Relaxed structures: Fm-3m YSe(100) on P-6m2 TaN(10-10)

1 cell of YSe(100) on 2 of TaN(10-10), with [01-1] along [1-213]; the film is strained by +2.1% and +0.4% in the plane and −0.1% along its normal. The learned potential PET-MAD placed the film on the substrate, for up to three pairs of terminations. DFT then relaxed up to 6 Å on each side of the interface, with the rest of the substrate held and the rest of the film rigid, and the same atoms of each slab alone.

The interface (10 N, 5 Se, 10 Ta and 5 Y atoms), relaxed in r2SCAN+rVV10:
30
Lattice="2.8808 2.9305 0 -2.8808 2.9305 0 0 0 38.4" pbc="T T F"
Ta 0.001 0.002 6.535
Ta 0.001 2.932 6.535
N -1.442 1.467 7.369
N 1.439 1.467 7.369
Ta 0.002 1.466 9.053
Ta 0.002 4.396 9.053
N -1.443 2.929 9.904
N 1.438 2.929 9.904
Ta 0 0 11.587
Ta 0 2.93 11.587
N -1.44 1.465 12.432
N 1.44 1.465 12.432
Ta 0 1.466 14.129
Ta 0 4.396 14.132
N -1.441 2.931 14.978
N 1.44 2.931 14.978
Ta -0.001 2.938 16.673
Ta -0.001 5.855 16.674
N -1.364 1.466 17.423
N 1.359 1.466 17.422
Y -0.015 1.475 19.52
Se -0.015 4.411 20.263
Se -0.02 1.488 22.901
Y -0.02 4.419 23.081
Y -0.021 1.489 25.878
Se -0.021 4.42 25.878
Se -0.021 1.488 28.667
Y -0.021 4.417 28.801
Y -0.024 1.49 31.381
Se -0.024 4.42 31.761

The strained slab of Fm-3m YSe(100) alone (5 Se and 5 Y atoms), relaxed in r2SCAN+rVV10:
10
Lattice="2.8808 2.9305 0 -2.8808 2.9305 0 0 0 25.6" pbc="T T F"
Se -0.037 4.427 6.891
Y -0.037 1.497 7.3
Y -0.035 4.427 9.868
Se -0.035 1.497 10.011
Y -0.035 1.498 12.805
Se -0.035 4.429 12.805
Se -0.035 1.497 15.594
Y -0.035 4.426 15.728
Y -0.037 1.499 18.307
Se -0.038 4.43 18.688
